Relaxed structures from a DFT study of the fcc Cu(111) / 7 atomic planes of Ta-terminated rock-salt TaN(111) / 4 atomic planes of hcp Ru(0001) / fcc Cu(111) junction

They can include metastable forms and reference structures, such as a clean host or a free molecule. Learned potentials proposed many of the starting structures, and made any amorphous part.

The stack (Cu127N27Ru48Ta36), relaxed in r2SCAN under constraints:
238
Lattice="9.2216 0 0 -4.6108 7.9861 0 0 0 51" pbc="T T F"
Cu 5.32 0.205 6.5
Cu 2.837 0.819 6.5
Cu 0.355 1.433 6.5
Cu 7.094 2.048 6.5
Cu 4.611 2.662 6.5
Cu 2.128 3.276 6.5
Cu -0.355 3.891 6.5
Cu 6.384 4.505 6.5
Cu 3.901 5.119 6.5
Cu 1.419 5.734 6.5
Cu -1.064 6.348 6.5
Cu -3.547 6.962 6.5
Cu 3.192 7.577 6.5
Cu 1.419 0.41 8.548
Cu 8.158 1.024 8.548
Cu 5.675 1.638 8.548
Cu 3.192 2.252 8.548
Cu 0.709 2.867 8.548
Cu -1.773 3.481 8.548
Cu 4.965 4.095 8.548
Cu 2.483 4.71 8.548
Cu 0 5.324 8.548
Cu -2.483 5.938 8.548
Cu 4.256 6.553 8.548
Cu 1.773 7.167 8.548
Cu -0.709 7.781 8.548
Cu 4.249 1.222 10.542
Cu 6.744 0.608 10.579
Cu 1.743 1.836 10.585
Cu -0.731 2.454 10.597
Cu 6.035 3.077 10.588
Cu 3.528 3.683 10.58
Cu 1.058 4.276 10.599
Cu -1.418 4.914 10.599
Cu 5.317 5.523 10.599
Cu 2.831 6.124 10.599
Cu 0.356 6.73 10.587
Cu -2.142 7.349 10.575
Cu 4.592 7.979 10.598
Cu 2.835 0.822 12.547
Cu 5.287 0.203 12.56
Cu 4.608 2.641 12.566
Cu 3.93 5.087 12.646
Cu -3.577 7.002 12.644
Cu 0.295 1.449 12.662
Cu 7.04 2.012 12.676
Cu 2.149 3.228 12.674
Cu -0.371 3.877 12.65
Cu 6.413 4.514 12.67
Cu 1.402 5.669 12.668
Cu -1.07 6.388 12.667
Cu 3.134 7.53 12.652
Cu 1.601 0.619 14.619
Cu 4.212 1.228 14.56
Cu 1.438 7.203 14.634
Cu 8.095 0.89 14.725
Cu 0.767 2.952 14.727
Cu -1.749 3.316 14.723
Cu 5.043 3.822 14.654
Cu 2.58 4.658 14.711
Cu -0.179 5.324 14.716
Cu -2.558 6.042 14.693
Cu 4.22 6.512 14.723
Ta 5.764 2.025 16.559
Ta 2.724 2.163 16.576
Ta -0.484 7.451 16.569
Ta -3.495 7.389 16.813
Ta 2.693 7.414 16.845
Ta -0.396 2.104 16.906
Ta -1.969 4.76 16.876
Ta 1.151 4.798 16.875
Ta 4.192 4.785 16.886
N 1.23 1.234 17.895
N 5.68 3.69 17.891
N 0.976 6.605 17.92
N 4.212 1.254 18.004
N 7.24 1.216 18.098
N 2.678 3.793 18.108
N -0.38 3.947 18.123
N -1.877 6.59 18.099
N 4.232 6.638 18.189
Ta 5.732 0.25 19.275
Ta 2.615 0.401 19.256
Ta 7.196 3.098 19.297
Ta 5.756 5.531 19.257
Ta 2.576 5.716 19.25
Ta 8.929 0.474 19.423
Ta 1.091 2.86 19.354
Ta 4.278 3.094 19.43
Ta -0.305 5.72 19.476
N -3.374 7.314 20.543
N 5.839 2.004 20.589
N 2.683 2.115 20.612
N 1.282 4.644 20.595
N -1.97 4.822 20.65
N 4.161 4.999 20.592
N 2.69 7.473 20.578
N -0.452 7.652 20.616
N -0.51 2.325 20.682
Ta 1.052 1.208 21.822
Ta 5.643 3.859 21.838
Ta 1.053 6.53 21.801
Ta 2.858 3.882 21.917
Ta -0.344 4.116 21.917
Ta -1.796 6.596 21.937
Ta 4.252 6.768 21.943
Ta 7.417 1.215 21.963
Ta 4.242 1.436 21.979
N 5.768 0.361 23.062
N 1.173 3.044 23.058
N 2.693 5.738 23.149
N 5.783 5.701 23.055
N 2.689 0.431 23.175
N 7.307 3.084 23.157
N 8.884 0.436 23.382
N 4.263 3.084 23.402
N -0.353 5.747 23.353
Ta 5.804 2.13 24.529
Ta -0.334 2.238 24.528
Ta 2.647 2.206 24.535
Ta 1.179 4.795 24.519
Ta -1.96 4.865 24.531
Ta 4.279 4.899 24.52
Ta -3.422 7.454 24.525
Ta -0.329 7.548 24.521
Ta 2.659 7.532 24.519
Ru 3.58 1.693 26.739
Ru 7.998 1.661 26.732
Ru 3.389 4.327 26.739
Ru -1.033 4.355 26.741
Ru 1.154 5.834 26.744
Ru -1.226 6.984 26.73
Ru 3.577 7.016 26.741
Ru 5.782 0.405 26.753
Ru 1.153 0.506 26.757
Ru 1.169 3.07 26.751
Ru 5.765 3.168 26.76
Ru 5.779 5.728 26.751
Ru 4.238 0.377 28.949
Ru 8.852 0.404 28.927
Ru 1.963 1.742 28.947
Ru 6.527 1.751 28.949
Ru -0.373 3.037 28.949
Ru 4.241 3.068 28.928
Ru 1.918 4.41 28.946
Ru -0.369 5.729 28.924
Ru -2.696 7.073 28.944
Ru 1.96 7.069 28.946
Ru 6.572 4.405 28.951
Ru 4.236 5.699 28.95
Ru 1.165 0.407 31.071
Ru 5.777 0.404 31.057
Ru 3.48 1.73 31.078
Ru 8.078 1.73 31.071
Ru 1.171 3.062 31.055
Ru 5.775 3.071 31.083
Ru -1.132 4.393 31.065
Ru 3.465 4.39 31.079
Ru 1.164 5.733 31.062
Ru 5.774 5.723 31.059
Ru -1.146 7.051 31.062
Ru 3.477 7.057 31.07
Ru -2.672 7.035 33.15
Ru 4.24 0.394 33.162
Ru 8.849 0.405 33.163
Ru 1.936 1.721 33.162
Ru 6.555 1.734 33.167
Ru -0.354 3.078 33.152
Ru 4.238 3.062 33.178
Ru 1.933 4.396 33.158
Ru 6.549 4.395 33.164
Ru -0.369 5.724 33.158
Ru 4.229 5.736 33.165
Ru 1.919 7.062 33.15
Cu 1.173 0.259 35.281
Cu 5.756 0.492 35.327
Cu 3.504 1.652 35.33
Cu -1.021 1.843 35.302
Cu 1.295 3.03 35.321
Cu 5.788 3.1 35.333
Cu -1.072 4.391 35.331
Cu 3.425 4.394 35.33
Cu 5.661 5.657 35.325
Cu 1.143 5.774 35.331
Cu -1.179 6.957 35.331
Cu 3.333 7.169 35.305
Cu 3.564 0.164 37.426
Cu 5.301 1.887 37.411
Cu 2.804 2.618 37.424
Cu 0.241 3.167 37.441
Cu -2.149 3.728 37.419
Cu 4.699 4.378 37.409
Cu 2.164 4.975 37.417
Cu -0.338 5.625 37.393
Cu -2.723 6.314 37.446
Cu 1.468 7.352 37.421
Cu 1.048 0.8 37.541
Cu 7.747 1.186 37.499
Cu 4.047 6.786 37.497
Cu 8.877 0.277 39.529
Cu 6.359 0.878 39.5
Cu 3.895 1.537 39.486
Cu 1.426 2.176 39.514
Cu -1.07 2.725 39.496
Cu 5.688 3.339 39.485
Cu 3.225 3.994 39.483
Cu 0.724 4.601 39.471
Cu -1.746 5.185 39.473
Cu 5.022 5.798 39.506
Cu 2.509 6.425 39.488
Cu 0 7.044 39.469
Cu -2.462 7.675 39.505
Cu 4.974 0.488 41.532
Cu 2.491 1.102 41.532
Cu 0.008 1.716 41.532
Cu 6.747 2.331 41.532
Cu 4.265 2.945 41.532
Cu 1.782 3.559 41.532
Cu -0.701 4.173 41.532
Cu 6.038 4.788 41.532
Cu 3.555 5.402 41.532
Cu 1.072 6.016 41.532
Cu -1.41 6.631 41.532
Cu -3.893 7.245 41.532
Cu 2.846 7.859 41.532
Cu 3.555 0.078 43.58
Cu 1.072 0.692 43.58
Cu 7.811 1.307 43.58
Cu 5.329 1.921 43.58
Cu 2.846 2.535 43.58
Cu 0.363 3.15 43.58
Cu -2.12 3.764 43.58
Cu 4.619 4.378 43.58
Cu 2.136 4.993 43.58
Cu -0.346 5.607 43.58
Cu -2.829 6.221 43.58
Cu 3.91 6.836 43.58
Cu 1.427 7.45 43.58

One of the parted halves (Cu65), relaxed in r2SCAN with the first 26 atoms held:
65
Lattice="9.2216 0 0 -4.6108 7.9861 0 0 0 51" pbc="T T F"
Cu 5.32 0.205 6.5
Cu 2.837 0.819 6.5
Cu 0.355 1.433 6.5
Cu 7.094 2.048 6.5
Cu 4.611 2.662 6.5
Cu 2.128 3.276 6.5
Cu -0.355 3.891 6.5
Cu 6.384 4.505 6.5
Cu 3.901 5.119 6.5
Cu 1.419 5.734 6.5
Cu -1.064 6.348 6.5
Cu -3.547 6.962 6.5
Cu 3.192 7.577 6.5
Cu 1.419 0.41 8.548
Cu 8.158 1.024 8.548
Cu 5.675 1.638 8.548
Cu 3.192 2.252 8.548
Cu 0.709 2.867 8.548
Cu -1.773 3.481 8.548
Cu 4.965 4.095 8.548
Cu 2.483 4.71 8.548
Cu 0 5.324 8.548
Cu -2.483 5.938 8.548
Cu 4.256 6.553 8.548
Cu 1.773 7.167 8.548
Cu -0.709 7.781 8.548
Cu -0.002 0.004 10.586
Cu 6.737 0.618 10.586
Cu 4.254 1.232 10.586
Cu 1.772 1.846 10.586
Cu -0.71 2.461 10.586
Cu 6.028 3.076 10.586
Cu 3.544 3.689 10.586
Cu 1.062 4.304 10.586
Cu -1.421 4.918 10.586
Cu 5.318 5.532 10.586
Cu 2.836 6.146 10.586
Cu 0.353 6.761 10.586
Cu -2.13 7.375 10.586
Cu 5.317 0.212 12.626
Cu 2.834 0.826 12.625
Cu 0.352 1.441 12.626
Cu 7.09 2.054 12.625
Cu 4.606 2.669 12.626
Cu 2.124 3.283 12.626
Cu -0.359 3.898 12.626
Cu 6.381 4.512 12.626
Cu 3.898 5.126 12.626
Cu 1.415 5.741 12.626
Cu -1.068 6.355 12.626
Cu -3.551 6.969 12.626
Cu 3.188 7.583 12.626
Cu 1.414 0.417 14.646
Cu 8.153 1.032 14.646
Cu 5.67 1.646 14.646
Cu 3.189 2.26 14.647
Cu 0.704 2.874 14.646
Cu -1.778 3.488 14.647
Cu 4.961 4.103 14.647
Cu 2.478 4.718 14.646
Cu -0.005 5.332 14.647
Cu -2.487 5.946 14.646
Cu 4.252 6.56 14.647
Cu 1.769 7.174 14.646
Cu -0.714 7.789 14.647

One of the parted halves (Cu65N27Ru48Ta36), relaxed in r2SCAN with the first 26 atoms held:
176
Lattice="9.2216 0 0 -4.6108 7.9861 0 0 0 51" pbc="T T F"
Cu 1.943 0.397 41.746
Cu -0.539 1.011 41.746
Cu 6.199 1.625 41.746
Cu 3.717 2.24 41.746
Cu 1.234 2.854 41.746
Cu -1.249 3.468 41.746
Cu 5.49 4.083 41.746
Cu 3.007 4.697 41.746
Cu 0.525 5.311 41.746
Cu -1.958 5.926 41.746
Cu 4.781 6.54 41.746
Cu 2.298 7.154 41.746
Cu -0.185 7.769 41.746
Cu 7.263 0.602 43.793
Cu 4.781 1.216 43.793
Cu 2.298 1.83 43.793
Cu -0.185 2.445 43.793
Cu 6.554 3.059 43.793
Cu 4.071 3.673 43.793
Cu 1.589 4.288 43.793
Cu -0.894 4.902 43.793
Cu 5.845 5.516 43.793
Cu 3.362 6.13 43.793
Cu 0.879 6.745 43.793
Cu -1.603 7.359 43.793
Cu -4.086 7.973 43.793
Ta 1.164 1.233 16.946
Ta 4.214 1.245 16.949
Ta -0.396 3.906 16.95
Ta 5.773 3.894 16.947
Ta 1.164 6.556 16.947
Ta 4.215 6.569 16.95
Ta 7.305 1.28 17.098
Ta 2.694 3.941 17.099
Ta -1.916 6.605 17.098
N 5.726 0.312 18.198
N 8.894 0.309 18.23
N 1.116 2.973 18.199
N 4.282 2.971 18.231
N -0.328 5.633 18.23
N 5.728 5.636 18.197
N 2.691 0.619 18.314
N 7.303 3.283 18.314
N 2.691 5.944 18.314
Ta 5.845 2.132 19.417
Ta -0.432 2.155 19.402
Ta 1.234 4.793 19.418
Ta 4.18 4.818 19.401
Ta -3.378 7.455 19.42
Ta -0.432 7.479 19.405
Ta 2.687 2.369 19.642
Ta -1.923 5.032 19.64
Ta 2.687 7.694 19.64
N 1.101 1.283 20.717
N 4.281 1.294 20.721
N 5.712 3.947 20.716
N -0.33 3.956 20.72
N 1.103 6.607 20.718
N 4.278 6.618 20.72
N 7.33 1.613 20.886
N 2.721 4.275 20.887
N -1.892 6.938 20.888
Ta 5.89 0.464 22.018
Ta 8.736 0.463 22.033
Ta 1.278 3.127 22.018
Ta 4.127 3.126 22.033
Ta -3.334 5.789 22.017
Ta -0.486 5.788 22.032
Ta 2.687 0.712 22.156
Ta -1.924 3.374 22.154
Ta 2.687 6.034 22.157
N -0.364 2.328 23.233
N 4.249 4.99 23.234
N -0.363 7.651 23.233
N 5.769 2.329 23.331
N 1.157 4.991 23.33
N -3.454 7.652 23.33
N 2.7 2.395 23.552
N -1.912 5.053 23.551
N 2.701 7.715 23.553
Ta 4.25 1.425 24.692
Ta 1.112 1.492 24.698
Ta 7.354 1.522 24.688
Ta -0.359 4.086 24.694
Ta 2.742 4.185 24.691
Ta 5.722 4.152 24.703
Ta 4.253 6.748 24.697
Ta -1.869 6.845 24.687
Ta 1.112 6.816 24.699
Ru 2.055 0.996 26.896
Ru 6.465 0.968 26.913
Ru -0.365 2.37 26.918
Ru 4.233 2.476 26.908
Ru 1.852 3.632 26.918
Ru 6.665 3.657 26.901
Ru 4.244 5.032 26.928
Ru -0.379 5.139 26.907
Ru -2.758 6.292 26.915
Ru 2.053 6.32 26.9
Ru -0.366 7.694 26.916
Ru 4.234 7.799 26.914
Ru 0.432 1.047 29.121
Ru 4.994 1.054 29.109
Ru 7.314 2.342 29.121
Ru 2.707 2.372 29.094
Ru 0.382 3.716 29.123
Ru 5.038 3.709 29.119
Ru -1.903 5.029 29.099
Ru 2.702 5.007 29.117
Ru 0.432 6.371 29.114
Ru 4.994 6.375 29.118
Ru -1.909 7.662 29.11
Ru 2.713 7.696 29.096
Ru 1.955 1.029 31.226
Ru 6.54 1.034 31.233
Ru -0.364 2.366 31.229
Ru 4.236 2.368 31.222
Ru 1.928 3.696 31.244
Ru 6.552 3.69 31.243
Ru -0.367 5.043 31.239
Ru 4.24 5.026 31.235
Ru -2.67 6.35 31.237
Ru 1.946 6.372 31.234
Ru -0.364 7.694 31.201
Ru 4.253 7.699 31.246
Ru 0.43 1.037 33.325
Ru 5.003 1.045 33.32
Ru 2.674 2.366 33.331
Ru 7.329 2.367 33.33
Ru 0.388 3.705 33.332
Ru 4.968 3.68 33.313
Ru -1.899 4.989 33.336
Ru 2.684 5.06 33.305
Ru 5.036 6.331 33.3
Ru 0.413 6.386 33.324
Ru -1.877 7.665 33.321
Ru 2.742 7.734 33.325
Cu -0.199 7.761 35.548
Cu 1.871 0.474 35.578
Cu 8.56 1.021 35.591
Cu 6.21 1.617 35.569
Cu 3.847 2.241 35.575
Cu 1.278 2.82 35.572
Cu -1.214 3.514 35.554
Cu 5.629 4.206 35.647
Cu 0.547 5.217 35.578
Cu -1.984 6.08 35.6
Cu 2.211 7.007 35.637
Cu 3.129 4.601 35.689
Cu 4.689 6.622 35.72
Cu 7.253 0.57 37.65
Cu 4.804 1.2 37.644
Cu 2.334 1.859 37.638
Cu -0.174 2.456 37.623
Cu 6.587 3.04 37.641
Cu -0.918 4.916 37.626
Cu 0.524 0.038 37.681
Cu 4.133 3.655 37.692
Cu 1.59 4.28 37.656
Cu 5.851 5.556 37.694
Cu 3.342 6.113 37.714
Cu 0.837 6.723 37.659
Cu -1.612 7.404 37.653
Cu 5.847 0.186 39.704
Cu 3.37 0.822 39.703
Cu 0.892 1.447 39.702
Cu 7.631 2.031 39.694
Cu 5.155 2.64 39.712
Cu 2.662 3.277 39.705
Cu 0.163 3.888 39.693
Cu -2.311 4.489 39.702
Cu 4.433 5.11 39.723
Cu 1.929 5.724 39.717
Cu -0.555 6.341 39.702
Cu -3.019 6.969 39.716
Cu 3.722 7.572 39.715

One of the parted halves (Cu65N27Ta36), relaxed in r2SCAN with the first 26 atoms held:
128
Lattice="9.2216 0 0 -4.6108 7.9861 0 0 0 51" pbc="T T F"
Cu 5.32 0.205 6.5
Cu 2.837 0.819 6.5
Cu 0.355 1.433 6.5
Cu 7.094 2.048 6.5
Cu 4.611 2.662 6.5
Cu 2.128 3.276 6.5
Cu -0.355 3.891 6.5
Cu 6.384 4.505 6.5
Cu 3.901 5.119 6.5
Cu 1.419 5.734 6.5
Cu -1.064 6.348 6.5
Cu -3.547 6.962 6.5
Cu 3.192 7.577 6.5
Cu 1.419 0.41 8.548
Cu 8.158 1.024 8.548
Cu 5.675 1.638 8.548
Cu 3.192 2.252 8.548
Cu 0.709 2.867 8.548
Cu -1.773 3.481 8.548
Cu 4.965 4.095 8.548
Cu 2.483 4.71 8.548
Cu 0 5.324 8.548
Cu -2.483 5.938 8.548
Cu 4.256 6.553 8.548
Cu 1.773 7.167 8.548
Cu -0.709 7.781 8.548
Cu 0.008 0.012 10.558
Cu 6.715 0.618 10.574
Cu 4.25 1.222 10.585
Cu 1.779 1.852 10.607
Cu -0.711 2.45 10.627
Cu 6.029 3.04 10.598
Cu 3.537 3.654 10.568
Cu 1.05 4.296 10.625
Cu -1.429 4.904 10.623
Cu 5.318 5.501 10.556
Cu 2.805 6.141 10.555
Cu 0.326 6.757 10.598
Cu -2.108 7.379 10.564
Cu 3.831 5.094 12.512
Cu -3.497 6.93 12.507
Cu 3.2 7.615 12.527
Cu 6.32 4.398 12.644
Cu 1.338 5.814 12.648
Cu 5.304 0.232 12.657
Cu 2.863 0.801 12.662
Cu 0.449 1.436 12.669
Cu 7.111 1.981 12.702
Cu 4.567 2.631 12.652
Cu 2.133 3.33 12.705
Cu -0.38 3.882 12.702
Cu -1.131 6.342 12.702
Cu 4.298 6.527 14.334
Cu 4.485 4.076 14.702
Cu 1.997 7.561 14.715
Cu -2.943 7.983 14.737
Cu 8.589 0.978 14.78
Cu 5.568 1.798 14.801
Cu 3.018 2.122 14.786
Cu 0.791 3.011 14.806
Cu -1.759 3.269 14.784
Cu 2.266 5.106 14.754
Cu -0.199 5.345 14.777
Cu -2.703 5.537 14.756
Cu -0.516 7.732 14.81
Ta 4.094 6.592 16.78
Ta 1.075 1.257 16.916
Ta -0.463 3.916 16.948
Ta 5.769 3.88 16.901
Ta 1.089 6.489 16.89
Ta 4.165 1.244 16.985
Ta 7.237 1.271 16.988
Ta 2.648 3.863 16.971
Ta -1.925 6.571 16.992
N 5.686 5.73 18.003
N 5.755 0.303 18.062
N 1.119 3.041 18.117
N 8.811 0.268 18.245
N 2.584 0.412 18.274
N 4.217 3.006 18.28
N 7.23 3.069 18.306
N -0.39 5.627 18.305
N 2.646 5.712 18.262
Ta -0.368 2.136 19.349
Ta 4.296 4.859 19.355
Ta -0.37 7.503 19.363
Ta 5.735 1.98 19.557
Ta 2.544 2.228 19.59
Ta 1.15 4.661 19.597
Ta -2.091 4.901 19.554
Ta -3.464 7.305 19.555
Ta 2.545 7.549 19.571
N 7.431 1.378 20.73
N 2.855 4.028 20.717
N -1.775 6.676 20.746
N 1.024 1.138 20.807
N 4.061 1.209 20.818
N 5.638 3.795 20.814
N -0.557 3.882 20.788
N 1.014 6.477 20.804
N 4.063 6.545 20.811
Ta 5.798 0.385 21.908
Ta 1.183 3.055 21.9
Ta 5.782 5.712 21.904
Ta 4.033 2.994 22.149
Ta 2.556 0.25 22.177
Ta 8.634 0.338 22.155
Ta 7.182 2.941 22.183
Ta -0.562 5.648 22.167
Ta 2.552 5.578 22.159
N -0.323 2.184 23.246
N 5.532 2.057 23.335
N 4.258 4.84 23.255
N -3.7 7.379 23.34
N -0.333 7.503 23.252
N 2.478 2.016 23.363
N -2.135 4.686 23.378
N 0.932 4.704 23.359
N 2.486 7.321 23.369
Ta 7.153 1.182 24.459
Ta 2.547 3.843 24.476
Ta -2.075 6.506 24.47
Ta 0.965 1.163 24.622
Ta 4.054 1.152 24.613
Ta -0.557 3.81 24.617
Ta 5.57 3.83 24.623
Ta 0.963 6.492 24.623
Ta 4.066 6.47 24.632

One of the parted halves (Cu65Ru48), relaxed in r2SCAN with the first 26 atoms held:
113
Lattice="9.2216 0 0 -4.6108 7.9861 0 0 0 51" pbc="T T F"
Cu 1.943 0.397 41.746
Cu -0.539 1.011 41.746
Cu 6.199 1.625 41.746
Cu 3.717 2.24 41.746
Cu 1.234 2.854 41.746
Cu -1.249 3.468 41.746
Cu 5.49 4.083 41.746
Cu 3.007 4.697 41.746
Cu 0.525 5.311 41.746
Cu -1.958 5.926 41.746
Cu 4.781 6.54 41.746
Cu 2.298 7.154 41.746
Cu -0.185 7.769 41.746
Cu 7.263 0.602 43.793
Cu 4.781 1.216 43.793
Cu 2.298 1.83 43.793
Cu -0.185 2.445 43.793
Cu 6.554 3.059 43.793
Cu 4.071 3.673 43.793
Cu 1.589 4.288 43.793
Cu -0.894 4.902 43.793
Cu 5.845 5.516 43.793
Cu 3.362 6.13 43.793
Cu 0.879 6.745 43.793
Cu -1.603 7.359 43.793
Cu -4.086 7.973 43.793
Ru 1.691 0.717 26.992
Ru 6.306 0.717 26.995
Ru 3.998 2.048 26.991
Ru -0.612 2.051 26.995
Ru 1.69 3.383 26.994
Ru 6.304 3.378 26.995
Ru -0.617 4.712 26.995
Ru 3.996 4.71 26.996
Ru -2.922 6.037 26.995
Ru 1.691 6.043 26.998
Ru -0.616 7.371 26.992
Ru 3.997 7.371 26.998
Ru 0.156 0.715 29.073
Ru 4.77 0.718 29.068
Ru 2.461 2.049 29.065
Ru 7.075 2.049 29.079
Ru 0.156 3.38 29.079
Ru 4.767 3.38 29.074
Ru -2.149 4.71 29.081
Ru 2.459 4.713 29.074
Ru 0.157 6.043 29.076
Ru 4.765 6.039 29.075
Ru -2.149 7.37 29.07
Ru 2.463 7.373 29.072
Ru 1.702 0.716 31.209
Ru 6.308 0.722 31.233
Ru -0.602 2.045 31.234
Ru 3.997 2.045 31.209
Ru 1.694 3.375 31.222
Ru 6.302 3.376 31.234
Ru -0.611 4.714 31.235
Ru 3.992 4.702 31.234
Ru -2.915 6.04 31.234
Ru 1.692 6.048 31.243
Ru -0.612 7.382 31.216
Ru 4.007 7.368 31.242
Ru 0.197 0.685 33.323
Ru 4.786 0.757 33.323
Ru 2.449 2.037 33.323
Ru 7.109 2.066 33.333
Ru 0.147 3.389 33.334
Ru 4.745 3.372 33.326
Ru -2.15 4.694 33.335
Ru 2.405 4.713 33.315
Ru 4.771 5.991 33.314
Ru 0.147 6.077 33.323
Ru -2.127 7.354 33.324
Ru 2.486 7.4 33.304
Cu -1.262 3.473 35.545
Cu 1.917 0.478 35.564
Cu 8.533 1.075 35.622
Cu 6.103 1.571 35.595
Cu 3.764 2.242 35.557
Cu 1.298 2.846 35.575
Cu 5.581 4.179 35.578
Cu 0.615 5.183 35.608
Cu -1.928 5.968 35.57
Cu -0.201 7.666 35.584
Cu 3.192 4.723 35.66
Cu 4.787 6.712 35.676
Cu 2.256 7.072 35.73
Cu 2.324 1.849 37.646
Cu -0.167 2.481 37.633
Cu 6.571 3.045 37.622
Cu -0.899 4.902 37.624
Cu -1.631 7.371 37.641
Cu 0.523 0.055 37.683
Cu 7.245 0.603 37.687
Cu 4.769 1.185 37.65
Cu 4.128 3.652 37.662
Cu 1.637 4.285 37.663
Cu 5.855 5.535 37.651
Cu 3.391 6.136 37.718
Cu 0.846 6.714 37.691
Cu 5.842 0.191 39.713
Cu 3.361 0.81 39.703
Cu 0.89 1.449 39.708
Cu 7.633 2.048 39.699
Cu 5.154 2.639 39.701
Cu 2.671 3.27 39.707
Cu 0.177 3.897 39.695
Cu -2.31 4.492 39.692
Cu 4.441 5.102 39.716
Cu 1.946 5.727 39.718
Cu -0.558 6.339 39.706
Cu -3.028 6.96 39.705
Cu 3.723 7.579 39.722

One of the parted halves (Cu65N27Ru48Ta36), relaxed in r2SCAN with the first 26 atoms held:
176
Lattice="9.2216 0 0 -4.6108 7.9861 0 0 0 51" pbc="T T F"
Cu 5.32 0.205 6.5
Cu 2.837 0.819 6.5
Cu 0.355 1.433 6.5
Cu 7.094 2.048 6.5
Cu 4.611 2.662 6.5
Cu 2.128 3.276 6.5
Cu -0.355 3.891 6.5
Cu 6.384 4.505 6.5
Cu 3.901 5.119 6.5
Cu 1.419 5.734 6.5
Cu -1.064 6.348 6.5
Cu -3.547 6.962 6.5
Cu 3.192 7.577 6.5
Cu 1.419 0.41 8.548
Cu 8.158 1.024 8.548
Cu 5.675 1.638 8.548
Cu 3.192 2.252 8.548
Cu 0.709 2.867 8.548
Cu -1.773 3.481 8.548
Cu 4.965 4.095 8.548
Cu 2.483 4.71 8.548
Cu 0 5.324 8.548
Cu -2.483 5.938 8.548
Cu 4.256 6.553 8.548
Cu 1.773 7.167 8.548
Cu -0.709 7.781 8.548
Cu 0.012 0.01 10.558
Cu 6.716 0.623 10.568
Cu 4.253 1.224 10.584
Cu 1.784 1.853 10.601
Cu -0.706 2.451 10.623
Cu 6.034 3.045 10.603
Cu 3.542 3.657 10.568
Cu 1.055 4.3 10.623
Cu -1.426 4.903 10.624
Cu 5.323 5.499 10.558
Cu 2.81 6.143 10.557
Cu 0.33 6.758 10.601
Cu -2.109 7.378 10.568
Cu 3.839 5.098 12.517
Cu -3.505 6.919 12.515
Cu 3.195 7.629 12.519
Cu 5.315 0.24 12.654
Cu 2.869 0.802 12.654
Cu 0.458 1.436 12.659
Cu 7.125 1.992 12.7
Cu 4.575 2.638 12.653
Cu 2.15 3.328 12.697
Cu -0.361 3.885 12.698
Cu 6.335 4.403 12.661
Cu 1.349 5.818 12.657
Cu -1.13 6.341 12.699
Cu 4.258 6.552 14.337
Cu 4.486 4.09 14.715
Cu 1.999 7.59 14.729
Cu -2.941 7.98 14.71
Cu 8.609 0.997 14.777
Cu 5.603 1.83 14.786
Cu 3.058 2.108 14.79
Cu 0.835 3.003 14.782
Cu -1.713 3.287 14.789
Cu 2.266 5.111 14.768
Cu -0.2 5.35 14.783
Cu -2.721 5.546 14.784
Cu -0.512 7.734 14.781
Ta 4.243 6.534 16.801
Ta 1.149 1.252 16.892
Ta -0.355 3.874 16.943
Ta 5.837 3.87 16.896
Ta 1.153 6.478 16.893
Ta 4.251 1.205 16.96
Ta 7.294 1.266 17.005
Ta 2.707 3.85 16.989
Ta -1.861 6.576 16.997
N 5.735 5.621 18.149
N 5.774 0.241 18.167
N 8.911 0.242 18.174
N 1.135 2.935 18.223
N 4.309 2.962 18.198
N -0.318 5.59 18.241
N 2.739 5.816 18.237
N 2.681 0.501 18.273
N 7.333 3.17 18.301
Ta -0.429 2.046 19.426
Ta 5.867 2.056 19.424
Ta 1.284 4.725 19.439
Ta 4.199 4.747 19.432
Ta -3.339 7.363 19.448
Ta -0.415 7.413 19.414
Ta 2.719 2.32 19.598
Ta -1.92 4.978 19.596
Ta 2.723 7.63 19.573
N 1.155 1.227 20.703
N 4.291 1.233 20.696
N -0.33 3.9 20.684
N 5.758 3.869 20.705
N 1.144 6.552 20.699
N 4.273 6.557 20.7
N 7.337 1.54 20.903
N 2.743 4.201 20.913
N -1.841 6.866 20.914
Ta 5.894 0.405 21.996
Ta 8.779 0.401 22
Ta 1.269 3.077 21.997
Ta 4.17 3.065 22.006
Ta -0.432 5.716 22.024
Ta 5.885 5.742 21.975
Ta 2.721 0.674 22.153
Ta -1.889 3.338 22.152
Ta 2.717 6.001 22.156
N -0.336 2.271 23.214
N 4.277 4.939 23.214
N -0.335 7.602 23.219
N 5.793 2.286 23.31
N 1.185 4.947 23.316
N -3.429 7.61 23.306
N 2.719 2.37 23.526
N -1.902 5.035 23.524
N 2.727 7.692 23.531
Ta 4.272 1.386 24.68
Ta 1.136 1.452 24.686
Ta 7.377 1.491 24.662
Ta -0.342 4.05 24.673
Ta 5.745 4.114 24.688
Ta 2.765 4.154 24.662
Ta 4.277 6.708 24.682
Ta -1.846 6.816 24.664
Ta 1.135 6.778 24.688
Ru 6.499 0.937 26.908
Ru 2.086 0.967 26.888
Ru -0.335 2.339 26.895
Ru 4.263 2.443 26.899
Ru 1.888 3.598 26.909
Ru 6.697 3.629 26.888
Ru 4.275 5 26.896
Ru -0.347 5.105 26.898
Ru -2.723 6.26 26.908
Ru 2.086 6.29 26.888
Ru -0.335 7.663 26.895
Ru 4.263 7.767 26.897
Ru 0.464 1.016 29.099
Ru 5.027 1.022 29.097
Ru 2.742 2.341 29.075
Ru 7.348 2.311 29.095
Ru 0.416 3.684 29.096
Ru 5.075 3.678 29.1
Ru -1.869 5.003 29.075
Ru 2.737 4.973 29.095
Ru 0.464 6.34 29.099
Ru 5.028 6.346 29.097
Ru -1.874 7.636 29.095
Ru 2.742 7.665 29.075
Ru 1.983 1.006 31.222
Ru 6.579 1.003 31.229
Ru -0.331 2.338 31.206
Ru 4.279 2.345 31.224
Ru 1.968 3.665 31.229
Ru 6.594 3.668 31.222
Ru -0.332 5.007 31.224
Ru 4.28 5 31.206
Ru -2.642 6.327 31.229
Ru 1.983 6.33 31.222
Ru -0.331 7.661 31.206
Ru 4.279 7.669 31.224
Ru 0.441 1.002 33.291
Ru 5.054 1.007 33.291
Ru 2.744 2.339 33.293
Ru 7.355 2.345 33.29
Ru 0.443 3.67 33.291
Ru 5.053 3.664 33.291
Ru -1.866 5.001 33.293
Ru 2.744 5.007 33.29
Ru 0.442 6.326 33.291
Ru 5.054 6.332 33.291
Ru -1.867 7.67 33.29
Ru 2.744 7.663 33.293
